Relaxed structures from a DFT study of CH3CHC adsorbed on Rh(111)

They can include metastable forms and reference structures, such as a clean host or a free molecule. Learned potentials proposed many of the starting structures, and made any amorphous part.

A slab (C3H4Rh64), relaxed in rev-vdW-DF2 with the first 32 atoms held:
71
Lattice="10.7803 0 0 -5.3901 9.336 0 0 0 25" pbc="T T F"
Rh 0 1.556 6
Rh 2.695 1.556 6
Rh 5.39 1.556 6
Rh 8.085 1.556 6
Rh -1.347 3.89 6
Rh 1.347 3.89 6
Rh 4.043 3.89 6
Rh 6.738 3.89 6
Rh -2.695 6.224 6
Rh 0 6.224 6
Rh 2.695 6.224 6
Rh 5.39 6.224 6
Rh -4.043 8.558 6
Rh -1.348 8.558 6
Rh 1.348 8.558 6
Rh 4.043 8.558 6
Rh 1.347 0.778 8.2
Rh 4.043 0.778 8.2
Rh 6.738 0.778 8.2
Rh 9.433 0.778 8.2
Rh 0 3.112 8.2
Rh 2.695 3.112 8.2
Rh 5.39 3.112 8.2
Rh 8.085 3.112 8.2
Rh -1.347 5.446 8.2
Rh 1.347 5.446 8.2
Rh 4.043 5.446 8.2
Rh 6.738 5.446 8.2
Rh -2.695 7.78 8.2
Rh 0 7.78 8.2
Rh 2.695 7.78 8.2
Rh 5.39 7.78 8.2
Rh 2.69 0.003 10.372
Rh 5.385 -0.001 10.366
Rh 8.077 0.006 10.367
Rh 10.775 0.008 10.36
Rh -1.35 2.345 10.383
Rh 1.336 2.347 10.368
Rh 4.034 2.338 10.364
Rh 6.734 2.336 10.365
Rh -2.69 4.666 10.38
Rh -0.001 4.675 10.359
Rh 2.686 4.676 10.361
Rh 5.387 4.67 10.37
Rh -4.04 7 10.361
Rh -1.347 6.993 10.368
Rh 1.348 6.996 10.367
Rh 4.034 7.003 10.363
Rh -0.009 1.525 12.524
Rh 8.064 1.547 12.536
Rh 2.687 1.559 12.538
Rh 5.378 1.558 12.53
Rh 4.029 3.895 12.541
Rh 6.709 3.887 12.534
Rh -2.742 6.249 12.527
Rh 2.722 6.247 12.529
Rh 5.379 6.23 12.53
Rh -4.052 8.565 12.53
Rh -1.353 8.563 12.536
Rh 1.335 8.559 12.54
Rh 4.037 8.562 12.529
Rh -1.405 3.867 12.618
Rh 1.387 3.871 12.625
Rh -0.007 6.278 12.621
C 0.039 4.7 13.798
C -0.838 4.19 14.777
H -1.996 5.987 15.114
H -0.58 3.212 15.206
C -1.75 5.038 15.618
H 8.096 4.504 15.843
H -1.26 5.278 16.578

A slab (C3H4Rh64), relaxed in rev-vdW-DF2 with the first 32 atoms held:
71
Lattice="10.7803 0 0 -5.3901 9.336 0 0 0 25" pbc="T T F"
Rh 0 1.556 6
Rh 2.695 1.556 6
Rh 5.39 1.556 6
Rh 8.085 1.556 6
Rh -1.347 3.89 6
Rh 1.347 3.89 6
Rh 4.043 3.89 6
Rh 6.738 3.89 6
Rh -2.695 6.224 6
Rh 0 6.224 6
Rh 2.695 6.224 6
Rh 5.39 6.224 6
Rh -4.043 8.558 6
Rh -1.348 8.558 6
Rh 1.348 8.558 6
Rh 4.043 8.558 6
Rh 1.347 0.778 8.2
Rh 4.043 0.778 8.2
Rh 6.738 0.778 8.2
Rh 9.433 0.778 8.2
Rh 0 3.112 8.2
Rh 2.695 3.112 8.2
Rh 5.39 3.112 8.2
Rh 8.085 3.112 8.2
Rh -1.347 5.446 8.2
Rh 1.347 5.446 8.2
Rh 4.043 5.446 8.2
Rh 6.738 5.446 8.2
Rh -2.695 7.78 8.2
Rh 0 7.78 8.2
Rh 2.695 7.78 8.2
Rh 5.39 7.78 8.2
Rh 2.692 0.006 10.357
Rh 5.386 0.006 10.368
Rh 8.087 -0.001 10.389
Rh 1.339 2.331 10.367
Rh 4.036 2.337 10.366
Rh 6.73 2.335 10.367
Rh 9.428 2.331 10.363
Rh -0.007 4.672 10.362
Rh 2.693 4.676 10.366
Rh 5.383 4.667 10.357
Rh 8.075 4.672 10.366
Rh -1.356 7.009 10.366
Rh 1.348 7.008 10.363
Rh 4.048 7.004 10.373
Rh 6.729 7.007 10.368
Rh 5.39 9.33 10.373
Rh -0.014 1.598 12.532
Rh 2.676 1.553 12.527
Rh 5.371 1.568 12.533
Rh 8.062 1.577 12.531
Rh -1.358 3.893 12.527
Rh 1.343 3.892 12.528
Rh 4.035 3.91 12.528
Rh 6.717 3.911 12.534
Rh -2.661 6.204 12.537
Rh -0.007 6.23 12.527
Rh 2.648 6.214 12.53
Rh -1.375 8.566 12.534
Rh 1.316 8.566 12.535
Rh 5.396 6.213 12.635
Rh -4.022 8.559 12.633
Rh 3.962 8.602 12.647
C 5.415 7.774 13.842
C 4.53 8.273 14.81
H 0.1 0.85 15.14
H 3.812 7.56 15.238
C 10.181 0.162 15.642
H 9.245 0.698 15.856
H 5.237 9.202 16.608

A slab (C3H4Rh64), relaxed in rev-vdW-DF2 with the first 32 atoms held:
71
Lattice="10.7803 0 0 -5.3901 9.336 0 0 0 25" pbc="T T F"
Rh 0 1.556 6
Rh 2.695 1.556 6
Rh 5.39 1.556 6
Rh 8.085 1.556 6
Rh -1.347 3.89 6
Rh 1.347 3.89 6
Rh 4.043 3.89 6
Rh 6.738 3.89 6
Rh -2.695 6.224 6
Rh 0 6.224 6
Rh 2.695 6.224 6
Rh 5.39 6.224 6
Rh -4.043 8.558 6
Rh -1.348 8.558 6
Rh 1.348 8.558 6
Rh 4.043 8.558 6
Rh 1.347 0.778 8.2
Rh 4.043 0.778 8.2
Rh 6.738 0.778 8.2
Rh 9.433 0.778 8.2
Rh 0 3.112 8.2
Rh 2.695 3.112 8.2
Rh 5.39 3.112 8.2
Rh 8.085 3.112 8.2
Rh -1.347 5.446 8.2
Rh 1.347 5.446 8.2
Rh 4.043 5.446 8.2
Rh 6.738 5.446 8.2
Rh -2.695 7.78 8.2
Rh 0 7.78 8.2
Rh 2.695 7.78 8.2
Rh 5.39 7.78 8.2
Rh 2.695 0 10.361
Rh 10.771 0 10.36
Rh 1.342 2.343 10.362
Rh 4.037 2.338 10.37
Rh 6.734 2.333 10.366
Rh 9.426 2.338 10.366
Rh -2.697 4.672 10.365
Rh 0.005 4.681 10.374
Rh 2.691 4.68 10.377
Rh 5.385 4.671 10.364
Rh -1.347 7.011 10.363
Rh 1.336 7.009 10.36
Rh 4.031 7 10.378
Rh 6.732 7.004 10.371
Rh -0.008 9.331 10.363
Rh 2.687 9.326 10.374
Rh -0.008 1.559 12.527
Rh 2.685 1.561 12.53
Rh 5.389 1.555 12.539
Rh 8.077 1.56 12.536
Rh -1.357 3.894 12.535
Rh 1.345 3.859 12.525
Rh 4.051 3.875 12.535
Rh 6.736 3.89 12.53
Rh -2.698 6.225 12.54
Rh 5.405 6.224 12.538
Rh -4.054 8.564 12.53
Rh -1.396 8.585 12.527
Rh 4.067 8.574 12.523
Rh -0.056 6.209 12.62
Rh 2.747 6.194 12.621
Rh 1.334 8.607 12.624
C 1.295 7.022 13.796
C 2.172 6.528 14.78
H 1.199 4.625 15.126
H 2.884 7.247 15.207
C 1.899 5.315 15.624
H 2.831 4.777 15.85
H 1.448 5.624 16.584
